Relaxed crystal structures

LiBSe2 (P-4m2), relaxed in r2SCAN+rVV10:
{"group": "P-4m2", "cell": {"a": 3.44, "c": 5.91}, "sites": [["B", "1a", 0, 0, 0], ["Li", "1c", 0.5, 0.5, 0.5], ["Se", "2g", 0, 0.5, 0.2055]]}

MgBeSe2 (P3m1), relaxed in r2SCAN+rVV10:
{"group": "P3m1", "cell": {"a": 3.807, "c": 6.243}, "sites": [["Mg", "1a", 0, 0, 0], ["Se", "1b", "1/3", "2/3", 0.3275], ["Be", "1c", "2/3", "1/3", 0.4628], ["Se", "1c", "2/3", "1/3", 0.8053]]}

MgBeSe2 (R3m), relaxed in r2SCAN+rVV10:
{"group": "R3m", "cell": {"a": 3.893, "c": 19.563}, "sites": [["Mg", "3a", 0, 0, 0], ["Be", "3a", 0, 0, 0.4995], ["Se", "3a", 0, 0, 0.1309], ["Se", "3a", 0, 0, 0.6123]]}

SrCaSe2 (R-3m), relaxed in r2SCAN+rVV10:
{"group": "R-3m", "cell": {"a": 4.295, "c": 21.061}, "sites": [["Sr", "3a", 0, 0, 0], ["Ca", "3b", 0, 0, 0.5], ["Se", "6c", 0, 0, 0.2456]]}
